Relaxed crystal structures

MgZn2V3O8 (P-1), relaxed in r2SCAN+U:
{"group": "P-1", "cell": {"a": 5.847, "b": 5.942, "c": 5.904, "alpha": 91.34, "beta": 119.19, "gamma": 119.12}, "sites": [["Mg", "1a", 0, 0, 0], ["Zn", "2i", 0.2501, 0.8674, 0.6268], ["V", "1c", 0, 0.5, 0], ["V", "1e", 0.5, 0.5, 0], ["V", "1h", 0.5, 0.5, 0.5], ["O", "2i", 0.0132, 0.2692, 0.7815], ["O", "2i", 0.026, 0.2773, 0.2431], ["O", "2i", 0.4763, 0.7257, 0.2367], ["O", "2i", 0.485, 0.2714, 0.2369]]}

Ca2OsVO6 (P21/c), relaxed in r2SCAN+U:
{"group": "P2_1/n", "cell": {"a": 5.382, "b": 5.509, "c": 7.595, "beta": 89.79}, "sites": [["Ca", "4e", 0.988, 0.0499, 0.25], ["V", "2b", 0.5, 0, 0], ["Os", "2c", 0.5, 0, 0.5], ["O", "4e", 0.0826, 0.4793, 0.2515], ["O", "4e", 0.7041, 0.2929, 0.0429], ["O", "4e", 0.7003, 0.2894, 0.4557]]}

Ca2VTcO6 (P21/c), relaxed in r2SCAN+U:
{"group": "P2_1/n", "cell": {"a": 5.331, "b": 5.457, "c": 7.692, "beta": 90.36}, "sites": [["Ca", "4e", 0.9907, 0.047, 0.2508], ["V", "2b", 0.5, 0, 0], ["Tc", "2c", 0.5, 0, 0.5], ["O", "4e", 0.0825, 0.4761, 0.2528], ["O", "4e", 0.7034, 0.2899, 0.0444], ["O", "4e", 0.7154, 0.298, 0.4607]]}

CaLaVTcO6 (Pc), relaxed in r2SCAN+U:
{"group": "Pn", "cell": {"a": 5.5, "b": 5.593, "c": 7.748, "beta": 90.17}, "sites": [["Ca", "2a", 0.99, 0.7986, 0.25], ["La", "2a", 0.0085, 0.7131, 0.7483], ["V", "2a", 0.5009, 0.7502, 0.0006], ["Tc", "2a", 0.501, 0.7496, 0.4986], ["O", "2a", 0.0737, 0.228, 0.2529], ["O", "2a", 0.9169, 0.2661, 0.7466], ["O", "2a", 0.7142, 0.0405, 0.0407], ["O", "2a", 0.2931, 0.4543, 0.954], ["O", "2a", 0.7139, 0.0396, 0.4608], ["O", "2a", 0.2926, 0.4542, 0.5421]]}

LiFe3V2O8 (C2/m), relaxed in r2SCAN+U:
{"group": "C2/m", "cell": {"a": 10.164, "b": 5.916, "c": 5.865, "beta": 124.78}, "sites": [["Li", "2a", 0, 0, 0], ["Fe", "2c", 0, 0, 0.5], ["Fe", "4i", 0.3809, 0, 0.6239], ["V", "4e", 0.25, 0.25, 0], ["O", "4i", 0.2494, 0, 0.2238], ["O", "4i", 0.2443, 0, 0.7514], ["O", "8j", 0.0114, 0.2396, 0.752]]}

Sr2OsVO6 (C2/m), relaxed in r2SCAN+U:
{"group": "C2/m", "cell": {"a": 9.54, "b": 5.555, "c": 5.578, "beta": 125.71}, "sites": [["Sr", "4i", 0.25, 0, 0.7508], ["Os", "2a", 0, 0, 0], ["V", "2d", 0, 0.5, 0.5], ["O", "4i", 0.252, 0, 0.2853], ["O", "8j", 0.0174, 0.2488, 0.7688]]}

Fe3VO6 (R-3), relaxed in PBE+U:
{"group": "R-3", "cell": {"a": 5.095, "c": 27.895}, "sites": [["Fe", "6c", 0, 0, 0.071], ["V", "6c", 0, 0, 0.174], ["Fe", "6c", 0, 0, 0.3225], ["Fe", "6c", 0, 0, 0.4285], ["O", "18f", 0.6975, 0.0049, 0.1258], ["O", "18f", 0.3051, 0.9986, 0.375]]}
